Relaxed surfaces of TaTi2O6 (P42/mnm)

Miller indices refer to the conventional cell with roughly a = 4.7 Å, c = 9.1 Å. A slab's termination, or an adsorbate's site, needn't be the most stable one. Unless it was free, the lattice is the bulk crystal's, which may come from another functional.

A (110) slab (36 O, 6 Ta and 12 Ti atoms, net moment 4 μB), relaxed in r2SCAN:
54
Lattice="6.6353 0 0 0 8.9802 0 0 0 24.2038" pbc="T T F"
O 0 2.941 7.543
O 0 6.04 7.543
O 0 0 7.56
O 2.024 4.49 8.488
O 4.611 4.49 8.488
Ti 0 1.47 8.627
O 2.057 1.462 8.604
O 4.578 1.462 8.604
Ti 0 7.511 8.627
O 2.057 7.518 8.604
O 4.578 7.518 8.604
Ta 0 4.49 8.669
Ti 3.318 3.056 8.849
Ti 3.318 5.924 8.849
Ta 3.318 0 8.982
O 0 0 10.102
O 0 3.043 10.105
O 0 5.938 10.105
O 3.318 3.012 10.662
O 3.318 5.968 10.662
O 3.318 0 10.805
Ta 0 0 12.102
O 1.333 1.488 12.102
O 5.302 1.488 12.102
Ti 3.318 1.63 12.102
Ti 0 3.038 12.102
O 1.366 4.49 12.102
Ta 3.318 4.49 12.102
O 5.27 4.49 12.102
Ti 0 5.942 12.102
Ti 3.318 7.35 12.102
O 1.333 7.493 12.102
O 5.302 7.493 12.102
O 3.318 0 13.399
O 3.318 3.012 13.542
O 3.318 5.968 13.542
O 0 0 14.102
O 0 3.043 14.099
O 0 5.938 14.099
Ta 3.318 0 15.222
Ti 3.318 3.056 15.355
Ti 3.318 5.924 15.355
Ta 0 4.49 15.535
Ti 0 1.47 15.577
O 2.057 1.462 15.6
O 4.578 1.462 15.6
Ti 0 7.511 15.577
O 2.057 7.518 15.6
O 4.578 7.518 15.6
O 2.024 4.49 15.715
O 4.611 4.49 15.715
O 0 0 16.644
O 0 2.941 16.661
O 0 6.04 16.661

A (110) slab with H added as an adsorbate (1 H, 36 O, 6 Ta and 12 Ti atoms, net moment 5 μB), relaxed in r2SCAN with the first 33 atoms held:
55
Lattice="6.6353 0 0 0 8.9802 0 0 0 24.2038" pbc="T T F"
O 0 0 6.31
O 0 2.941 6.293
O 0 6.04 6.293
O 2.024 4.49 7.238
O 4.611 4.49 7.238
Ti 0 1.47 7.377
O 2.057 1.462 7.354
O 4.578 1.462 7.354
Ta 0 4.49 7.419
Ti 0 7.511 7.377
O 2.057 7.518 7.354
O 4.578 7.518 7.354
Ti 3.318 3.056 7.599
Ti 3.318 5.924 7.599
Ta 3.318 0 7.732
O 0 0 8.852
O 0 3.043 8.855
O 0 5.938 8.855
O 3.318 3.012 9.412
O 3.318 5.968 9.412
O 3.318 0 9.555
Ta 0 0 10.852
O 1.333 1.488 10.852
O 5.302 1.488 10.852
Ti 3.318 1.63 10.852
Ti 0 3.038 10.852
O 1.366 4.49 10.852
Ta 3.318 4.49 10.852
O 5.27 4.49 10.852
Ti 0 5.942 10.852
Ti 3.318 7.35 10.852
O 1.333 7.493 10.852
O 5.302 7.493 10.852
O 3.306 0 12.146
O 3.313 3.008 12.292
O 3.313 5.972 12.292
O 6.631 0 12.885
O 0.005 3.033 12.89
O 0.005 5.947 12.89
Ta 3.319 0 13.971
Ti 3.318 3.044 14.109
Ti 3.318 5.936 14.109
Ti 6.627 1.551 14.227
Ti 6.627 7.429 14.227
O 2.046 1.447 14.388
O 4.591 1.45 14.35
Ta 0.004 4.49 14.361
O 2.046 7.533 14.388
O 4.591 7.53 14.35
O 2.024 4.49 14.474
O 4.613 4.49 14.464
O 6.629 2.934 15.448
O 6.629 6.046 15.448
O 6.611 0 15.517
H 0.642 0 16.21

A (110) slab with H added as an adsorbate (1 H, 36 O, 6 Ta and 12 Ti atoms, net moment 3 μB), relaxed in r2SCAN with the first 33 atoms held:
55
Lattice="6.6353 0 0 0 8.9802 0 0 0 24.2038" pbc="T T F"
O 0 0 6.31
O 0 2.941 6.293
O 0 6.04 6.293
O 2.024 4.49 7.238
O 4.611 4.49 7.238
Ti 0 1.47 7.377
O 2.057 1.462 7.354
O 4.578 1.462 7.354
Ta 0 4.49 7.419
Ti 0 7.511 7.377
O 2.057 7.518 7.354
O 4.578 7.518 7.354
Ti 3.318 3.056 7.599
Ti 3.318 5.924 7.599
Ta 3.318 0 7.732
O 0 0 8.852
O 0 3.043 8.855
O 0 5.938 8.855
O 3.318 3.012 9.412
O 3.318 5.968 9.412
O 3.318 0 9.555
Ta 0 0 10.852
O 1.333 1.488 10.852
O 5.302 1.488 10.852
Ti 3.318 1.63 10.852
Ti 0 3.038 10.852
O 1.366 4.49 10.852
Ta 3.318 4.49 10.852
O 5.27 4.49 10.852
Ti 0 5.942 10.852
Ti 3.318 7.35 10.852
O 1.333 7.493 10.852
O 5.302 7.493 10.852
O 3.318 0.008 12.121
O 3.318 3.031 12.243
O 3.318 5.926 12.198
O 0 0.005 12.837
O 0 3.027 12.826
O 0 5.936 12.818
Ta 3.318 8.956 13.947
Ti 3.318 3.01 14.08
O 2.053 1.446 14.329
O 4.582 1.446 14.329
Ti 0 1.472 14.316
Ta 0 4.497 14.256
Ti 0 7.515 14.304
O 2.046 7.516 14.275
O 4.59 7.516 14.275
O 2.027 4.487 14.365
O 4.609 4.487 14.365
Ti 3.318 5.917 14.369
O 0 2.951 15.384
O 0 6.034 15.376
O 0 8.974 15.373
H 3.318 6.044 16.064
